Relaxed structures: Fddd TiGe2(010) on Fd-3m PrMg2(100)

5 cells of TiGe2(010) on 3 of PrMg2(100), with [30-1] along [001]; the film is strained by +3.5% and −0.1% in the plane and −0.7% along its normal. The learned potential PET-MAD placed the film on the substrate, for up to three pairs of terminations. DFT then relaxed up to 6 Å on each side of the interface, with the rest of the substrate held and the rest of the film rigid, and the same atoms of each slab alone.

The interface (60 Ge, 36 Mg, 18 Pr and 30 Ti atoms), relaxed in r2SCAN+rVV10:
144
Lattice="6.1441 6.1441 0 -12.2881 6.1441 0 0 0 38.4" pbc="T T F"
Mg -4.603 3.07 6.876
Mg -1.549 3.073 6.875
Mg 1.541 3.07 6.876
Mg -7.693 9.217 6.875
Mg -4.603 9.214 6.876
Mg -1.549 9.217 6.875
Pr -9.226 6.139 7.918
Pr -3.082 6.139 7.918
Pr 3.062 6.139 7.918
Mg -0.006 1.518 8.946
Mg -6.146 4.627 8.947
Mg -0.002 4.627 8.947
Mg -6.15 7.662 8.946
Mg -0.005 7.662 8.946
Mg -6.146 10.771 8.947
Pr -3.078 3.075 9.915
Pr 3.065 3.075 9.915
Pr -3.079 9.219 9.915
Mg -10.751 6.146 11.118
Mg -7.682 6.142 11.122
Mg -4.607 6.146 11.118
Mg -1.538 6.142 11.122
Mg 1.537 6.146 11.118
Mg 4.606 6.142 11.122
Pr -6.144 3.072 12.21
Pr 0 3.072 12.21
Pr -6.144 9.216 12.21
Mg -3.072 1.536 13.296
Mg -9.216 4.608 13.296
Mg -3.072 4.608 13.296
Mg 3.072 4.608 13.296
Mg -9.216 7.68 13.296
Mg -3.072 7.68 13.296
Pr -0.062 6.126 14.348
Pr -6.158 12.244 14.326
Pr -6.098 6.123 14.44
Mg -4.648 9.188 15.427
Mg -1.443 9.186 15.407
Mg -1.545 3.026 15.501
Mg 1.494 2.992 15.465
Mg -7.718 9.194 15.511
Mg -4.562 3.101 15.578
Pr 2.923 6.136 16.38
Pr -9.189 6.14 16.541
Pr -2.972 6.081 16.749
Mg -0.062 4.554 17.597
Mg -6.1 7.54 17.661
Mg -6.205 10.678 17.687
Mg -6.077 4.663 17.754
Mg 0.057 7.635 17.802
Mg -0.042 1.52 17.891
Pr -2.905 9.26 18.385
Pr 2.934 2.969 18.868
Ge 4.153 6.009 18.983
Pr -3.092 2.839 19.134
Ge -10.49 5.931 19.163
Ge 1.621 5.907 19.253
Ge -1.665 5.881 19.67
Ge -5.778 8.908 19.895
Ge -6.197 3.279 20.108
Ti -8.29 5.82 20.493
Ti -3.881 7.207 20.524
Ti 0.002 3.949 20.556
Ti -7.095 10.883 20.828
Ge -0.48 1.342 20.937
Ge -4.477 4.771 21.206
Ge -7.997 8.355 21.335
Ge -3.185 9.728 21.304
Ti 0.675 6.95 21.446
Ge 2.372 4.462 21.625
Ge -10.955 5.603 21.744
Ge -1.606 7.914 21.804
Ge -6.162 6.626 21.931
Ge -2.374 2.926 21.978
Ti -1.894 5.402 22.464
Ti -10.372 7.969 22.643
Ti -5.514 9.161 22.616
Ti -6.774 4.135 22.684
Ti 3.258 6.66 22.684
Ge 0.062 3.625 23.24
Ge -8.583 6.003 23.343
Ge -3.716 7.255 23.328
Ge 1.346 8.495 23.434
Ge -7.299 10.97 23.464
Ge -4.266 4.808 24.011
Ge 0.665 5.976 24.011
Ge -7.958 8.483 24.031
Ge -0.512 1.156 24.054
Ge -3.063 9.72 24.093
Ti -1.171 7.865 24.648
Ti -2.416 2.945 24.7
Ti 2.521 4.179 24.689
Ti -6.104 6.64 24.725
Ti -4.872 11.58 24.746
Ge -6.717 4.186 25.491
Ge -1.802 5.415 25.491
Ge 3.113 6.644 25.491
Ge -10.404 7.872 25.491
Ge -5.488 9.101 25.491
Ge 0.04 3.571 26.185
Ge -8.561 6.028 26.185
Ge -3.646 7.257 26.185
Ge 1.269 8.486 26.185
Ge -7.332 10.944 26.185
Ti -0.576 1.111 26.97
Ti -4.262 4.797 26.97
Ti 0.653 6.026 26.97
Ti -7.949 8.483 26.97
Ti -3.033 9.712 26.97
Ge -2.418 2.961 27.64
Ge 2.497 4.189 27.64
Ge -6.104 6.647 27.64
Ge -1.189 7.876 27.64
Ge -4.876 11.562 27.64
Ge -6.709 4.199 28.279
Ge -1.794 5.428 28.279
Ge 3.121 6.657 28.279
Ge -10.396 7.886 28.279
Ge -5.48 9.115 28.279
Ti 0.033 3.554 28.928
Ti -8.568 6.011 28.928
Ti -3.653 7.24 28.928
Ti 1.262 8.469 28.928
Ti -7.339 10.927 28.928
Ge -0.582 1.101 29.903
Ge -4.269 4.787 29.903
Ge 0.646 6.016 29.903
Ge -7.955 8.474 29.903
Ge -3.04 9.703 29.903
Ge -2.352 3.014 30.452
Ge 2.563 4.243 30.452
Ge -6.038 6.7 30.452
Ge -1.123 7.929 30.452
Ge -4.81 11.616 30.452
Ti 1.808 1.846 30.994
Ti -6.794 4.304 30.994
Ti -1.878 5.533 30.994
Ti 3.037 6.762 30.994
Ti -5.565 9.219 30.994
Ge -4.814 2.658 31.65
Ge 0.101 3.886 31.65
Ge 5.016 5.115 31.65
Ge -8.501 6.344 31.65
Ge -3.586 7.573 31.65

The strained slab of Fddd TiGe2(010) alone (60 Ge and 30 Ti atoms), relaxed in r2SCAN+rVV10:
90
Lattice="6.1441 6.1441 0 -12.2881 6.1441 0 0 0 25.6" pbc="T T F"
Ge -6.782 3.893 6.907
Ge -1.866 5.124 6.908
Ge 3.05 6.353 6.907
Ge -10.468 7.581 6.907
Ge -5.553 8.81 6.908
Ti 0.034 3.363 7.587
Ti -8.568 5.821 7.587
Ti -3.652 7.05 7.587
Ti 1.263 8.278 7.586
Ti -7.339 10.736 7.587
Ge -0.656 0.932 8.056
Ge -4.343 4.618 8.054
Ge 0.574 5.847 8.055
Ge -8.029 8.304 8.055
Ge -3.113 9.533 8.056
Ge -2.455 2.814 8.661
Ge 2.46 4.043 8.661
Ge -6.142 6.501 8.661
Ge -1.226 7.729 8.661
Ge -4.913 11.416 8.66
Ti -6.747 4.025 9.667
Ti -1.832 5.253 9.667
Ti 3.083 6.482 9.667
Ti -10.434 7.711 9.667
Ti -5.518 8.94 9.667
Ge 0.004 3.4 10.308
Ge -8.597 5.857 10.308
Ge -3.682 7.086 10.308
Ge 1.233 8.315 10.308
Ge -7.368 10.772 10.308
Ge -0.617 0.948 10.974
Ge -4.303 4.635 10.975
Ge 0.612 5.864 10.975
Ge -7.989 8.321 10.975
Ge -3.074 9.55 10.975
Ti -2.45 2.804 11.615
Ti 2.465 4.033 11.615
Ti -6.136 6.491 11.615
Ti -1.221 7.72 11.615
Ti -4.908 11.406 11.615
Ge -6.762 4.034 12.453
Ge -1.847 5.262 12.453
Ge 3.068 6.491 12.453
Ge -10.448 7.72 12.453
Ge -5.533 8.949 12.453
Ge -0.004 3.418 13.148
Ge -8.606 5.876 13.148
Ge -3.691 7.104 13.148
Ge 1.224 8.333 13.148
Ge -7.377 10.791 13.148
Ti -0.62 0.958 13.933
Ti -4.307 4.644 13.933
Ti 0.608 5.873 13.933
Ti -7.993 8.331 13.933
Ti -3.078 9.56 13.933
Ge -2.463 2.808 14.603
Ge 2.452 4.037 14.603
Ge -6.149 6.494 14.603
Ge -1.234 7.723 14.603
Ge -4.92 11.41 14.603
Ge -6.754 4.047 15.242
Ge -1.839 5.276 15.242
Ge 3.077 6.504 15.242
Ge -10.44 7.733 15.242
Ge -5.525 8.962 15.242
Ti -0.011 3.401 15.891
Ti -8.613 5.859 15.891
Ti -3.698 7.087 15.891
Ti 1.218 8.316 15.891
Ti -7.384 10.774 15.891
Ge -0.627 0.948 16.866
Ge -4.314 4.635 16.866
Ge 0.602 5.863 16.866
Ge -8 8.321 16.866
Ge -3.085 9.55 16.866
Ge -2.397 2.862 17.415
Ge 2.518 4.09 17.415
Ge -6.083 6.548 17.415
Ge -1.168 7.777 17.415
Ge -4.854 11.463 17.415
Ti -6.838 4.151 17.957
Ti -1.923 5.38 17.957
Ti 2.992 6.609 17.957
Ti -10.525 7.838 17.957
Ti -5.61 9.067 17.957
Ge -4.859 2.505 18.613
Ge 0.056 3.734 18.613
Ge -8.546 6.191 18.613
Ge -3.63 7.42 18.613
Ge -7.317 11.107 18.613

The interface (60 Ge, 36 Mg, 18 Pr and 30 Ti atoms), relaxed in r2SCAN+rVV10:
144
Lattice="6.1441 6.1441 0 -12.2881 6.1441 0 0 0 38.4" pbc="T T F"
Pr -6.138 6.138 6.844
Pr 0.006 6.138 6.844
Pr -6.138 12.283 6.844
Mg -4.595 3.069 7.611
Mg -1.557 3.068 7.614
Mg 1.548 3.069 7.611
Mg -7.701 9.212 7.614
Mg -4.595 9.213 7.611
Mg -1.557 9.212 7.614
Pr -9.217 6.138 8.674
Pr -3.073 6.138 8.674
Pr 3.071 6.138 8.674
Mg 0.001 1.532 9.82
Mg -6.14 4.61 9.823
Mg 0.004 4.61 9.823
Mg -6.143 7.677 9.82
Mg 0.001 7.677 9.82
Mg -6.14 10.754 9.823
Pr -3.075 3.075 10.904
Pr 3.069 3.075 10.904
Pr -3.075 9.219 10.904
Mg -10.752 6.144 11.994
Mg -7.68 6.144 11.994
Mg -4.608 6.144 11.994
Mg -1.536 6.144 11.994
Mg 1.536 6.144 11.994
Mg 4.608 6.144 11.994
Pr -6.144 3.072 13.08
Pr 0 3.072 13.08
Pr -6.144 9.216 13.08
Mg -9.239 4.622 14.191
Mg -3.081 4.63 14.173
Mg -3.11 7.669 14.231
Mg 3.098 7.663 14.172
Mg 3.025 4.621 14.267
Mg -9.252 7.689 14.253
Pr -0.032 6.046 15.219
Pr -6.164 6.173 15.225
Pr -12.22 6.19 15.386
Mg -7.443 9.269 16.05
Mg -4.701 3.043 16.165
Mg -1.452 9.192 16.174
Mg -1.548 3.06 16.362
Mg -4.478 9.296 16.532
Mg 1.495 3.014 16.732
Pr 2.884 6.277 17.542
Pr -3.214 6.109 17.757
Ge -6.138 10.977 18.031
Mg -6.259 7.596 18.33
Ge -3.369 3.111 18.468
Mg -6.101 4.488 18.49
Mg 0.069 7.556 18.457
Mg -8.484 9.638 18.55
Pr -9.415 6.062 18.699
Ge -2.27 9 18.684
Mg -0.32 1.396 18.861
Mg -0.522 4.509 18.876
Ge -4.319 8.044 20.116
Ge 3.958 5.613 20.257
Ge 1.281 5.816 20.318
Ge -7.818 8.148 20.457
Ti -5.741 10.27 20.546
Ti 1.806 3.165 20.569
Ti -3.195 1.825 20.688
Ti -1.92 6.988 20.659
Ge -2.623 4.454 20.896
Ti -6.643 5.988 20.969
Ge -1.168 9.533 20.998
Ge -11.17 6.779 21.159
Ge -0.714 2.602 21.542
Ge -9.286 4.967 21.746
Ge -4.255 6.173 21.888
Ge 0.501 7.56 21.884
Ge -8.256 9.986 22.044
Ti -0.126 5.003 22.547
Ti -4.965 3.779 22.611
Ti 4.921 6.287 22.607
Ti -3.7 8.682 22.625
Ti -8.827 7.388 22.701
Ge -5.613 10.459 23.249
Ge -3.129 1.894 23.344
Ge 1.67 3.182 23.28
Ge -1.914 6.817 23.332
Ge -6.908 5.588 23.462
Ge -2.545 4.374 24.021
Ge 2.338 5.597 24.039
Ge -11.192 6.83 24.018
Ge -6.236 8.067 23.984
Ge -1.329 9.252 24.076
Ti -9.32 4.988 24.644
Ti -0.711 2.545 24.661
Ti -4.386 6.23 24.695
Ti 0.537 7.449 24.692
Ti -8.082 9.9 24.702
Ge -5.021 3.768 25.467
Ge -0.105 4.996 25.467
Ge 4.81 6.225 25.467
Ge -8.707 7.454 25.467
Ge -3.792 8.683 25.467
Ge -3.178 1.923 26.162
Ge 1.737 3.152 26.162
Ge -6.865 5.61 26.162
Ge -1.95 6.838 26.162
Ge -5.636 10.525 26.162
Ti -2.566 4.378 26.947
Ti 2.349 5.607 26.947
Ti -11.167 6.836 26.947
Ti -6.252 8.065 26.947
Ti -1.337 9.294 26.947
Ge -0.722 2.542 27.616
Ge -9.323 5 27.616
Ge -4.408 6.228 27.616
Ge 0.507 7.457 27.616
Ge -8.094 9.915 27.616
Ge -5.013 3.781 28.256
Ge -0.097 5.01 28.256
Ge 4.818 6.239 28.256
Ge -8.699 7.467 28.256
Ge -3.784 8.696 28.256
Ti -3.185 1.906 28.904
Ti 1.73 3.135 28.904
Ti -6.872 5.593 28.904
Ti -1.957 6.821 28.904
Ti -5.643 10.508 28.904
Ge -2.572 4.369 29.88
Ge 2.343 5.597 29.88
Ge -11.174 6.826 29.88
Ge -6.259 8.055 29.88
Ge -1.344 9.284 29.88
Ge -0.656 2.595 30.429
Ge -9.257 5.053 30.429
Ge -4.342 6.282 30.429
Ge 0.573 7.511 30.429
Ge -8.029 9.968 30.429
Ti -5.097 3.885 30.971
Ti -0.182 5.114 30.971
Ti 4.733 6.343 30.971
Ti -8.784 7.572 30.971
Ti -3.868 8.801 30.971
Ge -3.118 2.239 31.627
Ge 1.797 3.468 31.627
Ge -6.804 5.925 31.627
Ge -1.889 7.154 31.627
Ge -5.576 10.841 31.627

The interface (60 Ge, 36 Mg, 18 Pr and 30 Ti atoms), relaxed in r2SCAN+rVV10:
144
Lattice="6.1441 6.1441 0 -12.2881 6.1441 0 0 0 38.4" pbc="T T F"
Mg -4.296 3.063 6.675
Mg 1.847 3.063 6.675
Mg -4.296 9.207 6.675
Pr -9.191 6.136 7.697
Pr -3.047 6.136 7.697
Pr 3.097 6.136 7.697
Mg 0.009 1.538 8.611
Mg -6.134 4.601 8.611
Mg 0.01 4.601 8.611
Mg -6.135 7.682 8.611
Mg 0.009 7.682 8.611
Mg -6.134 10.745 8.611
Pr -3.108 3.074 9.677
Pr 3.037 3.074 9.677
Pr -3.108 9.218 9.677
Mg -10.753 6.144 10.825
Mg -7.674 6.143 10.817
Mg -4.609 6.144 10.825
Mg -1.53 6.143 10.817
Mg 1.535 6.144 10.825
Mg 4.614 6.143 10.817
Pr -0.004 3.071 11.938
Pr -6.148 9.215 11.938
Pr -0.004 9.215 11.938
Mg -3.072 1.536 12.989
Mg -9.216 4.608 12.989
Mg -3.072 4.608 12.989
Mg 3.072 4.608 12.989
Mg -9.216 7.68 12.989
Mg -3.072 7.68 12.989
Pr -0.047 0.026 14.149
Pr -0.032 6.174 14.082
Pr -6.162 6.176 14.161
Mg -4.618 3.014 15.138
Mg -1.524 3.037 15.14
Mg 1.508 3.098 15.176
Mg -1.61 9.254 15.185
Mg -7.683 9.239 15.257
Mg -4.654 9.183 15.287
Pr -9.43 6.146 16.046
Pr -3.076 6.162 16.077
Pr 3.137 6.063 16.286
Mg -0.176 4.713 17.175
Mg -6.006 4.488 17.29
Mg -0.218 7.68 17.291
Mg -6.157 10.794 17.558
Mg 0.097 1.625 17.653
Mg -6.125 7.7 17.718
Pr -2.938 2.821 18.244
Pr 3.044 3.388 18.394
Ge -7.923 5.783 18.436
Pr -3.069 9.084 18.897
Mg -4.215 5.641 19.195
Mg -10.322 6.117 19.308
Mg 1.122 6.155 19.296
Ge 4.439 6.028 19.452
Ge -5.536 3.045 19.762
Ge -0.298 3.911 19.76
Ge -8.026 7.68 20.399
Ti -1.77 6.123 20.639
Ge -5.372 7.518 20.578
Ti -6.058 10.018 20.68
Ti -6.977 5.165 20.759
Ti 1.558 2.548 20.908
Ti 2.812 7.553 20.964
Ge -2.768 3.867 21.201
Ge 2.423 4.948 21.362
Ge -1.454 8.674 21.417
Ge -11.539 6.295 21.549
Ge -3.415 10.596 21.701
Ge 0.405 6.869 21.951
Ge -0.961 2.013 22.069
Ge -4.519 5.676 22.083
Ge -8.185 9.374 22.231
Ti -5.202 3.216 22.729
Ti -0.288 4.431 22.699
Ti 4.609 5.716 22.821
Ti -8.987 6.862 22.798
Ti -3.918 8.163 22.785
Ge -7.045 5.127 23.462
Ge -2.078 6.285 23.454
Ge -5.769 9.949 23.45
Ge 1.534 2.619 23.558
Ge 2.782 7.557 23.609
Ge -6.419 7.538 24.224
Ge -1.504 8.762 24.179
Ge -2.721 3.858 24.264
Ge 2.157 5.073 24.262
Ge -11.362 6.288 24.256
Ti -3.339 10.594 24.817
Ti -0.9 2 24.924
Ti -4.563 5.698 24.859
Ti 0.342 6.919 24.87
Ti -8.28 9.366 24.934
Ge -5.205 3.233 25.663
Ge -0.29 4.462 25.663
Ge 4.625 5.691 25.663
Ge -8.892 6.92 25.663
Ge -3.976 8.149 25.663
Ge 1.552 2.618 26.358
Ge -7.049 5.075 26.358
Ge -2.134 6.304 26.358
Ge 2.781 7.533 26.358
Ge -5.821 9.991 26.358
Ti -2.75 3.844 27.143
Ti 2.165 5.073 27.143
Ti -11.352 6.302 27.143
Ti -6.437 7.531 27.143
Ti -1.521 8.759 27.143
Ge -0.906 2.008 27.813
Ge -4.593 5.694 27.813
Ge 0.323 6.923 27.813
Ge -8.279 9.381 27.813
Ge -3.364 10.61 27.813
Ge -5.197 3.247 28.452
Ge -0.282 4.476 28.452
Ge 4.633 5.704 28.452
Ge -8.884 6.933 28.452
Ge -3.968 8.162 28.452
Ti 1.545 2.601 29.1
Ti -7.056 5.059 29.1
Ti -2.141 6.287 29.1
Ti 2.774 7.516 29.1
Ti -5.827 9.974 29.1
Ge -2.757 3.834 30.076
Ge 2.158 5.063 30.076
Ge -11.359 6.292 30.076
Ge -6.443 7.521 30.076
Ge -1.528 8.75 30.076
Ge -0.84 2.061 30.625
Ge -4.527 5.748 30.625
Ge 0.389 6.977 30.625
Ge -8.213 9.434 30.625
Ge -3.298 10.663 30.625
Ti -5.282 3.351 31.167
Ti -0.367 4.58 31.167
Ti 4.549 5.809 31.167
Ti -8.968 7.038 31.167
Ti -4.053 8.267 31.167
Ge -3.303 1.705 31.823
Ge 1.613 2.934 31.823
Ge -6.989 5.391 31.823
Ge -2.074 6.62 31.823
Ge -5.76 10.306 31.823
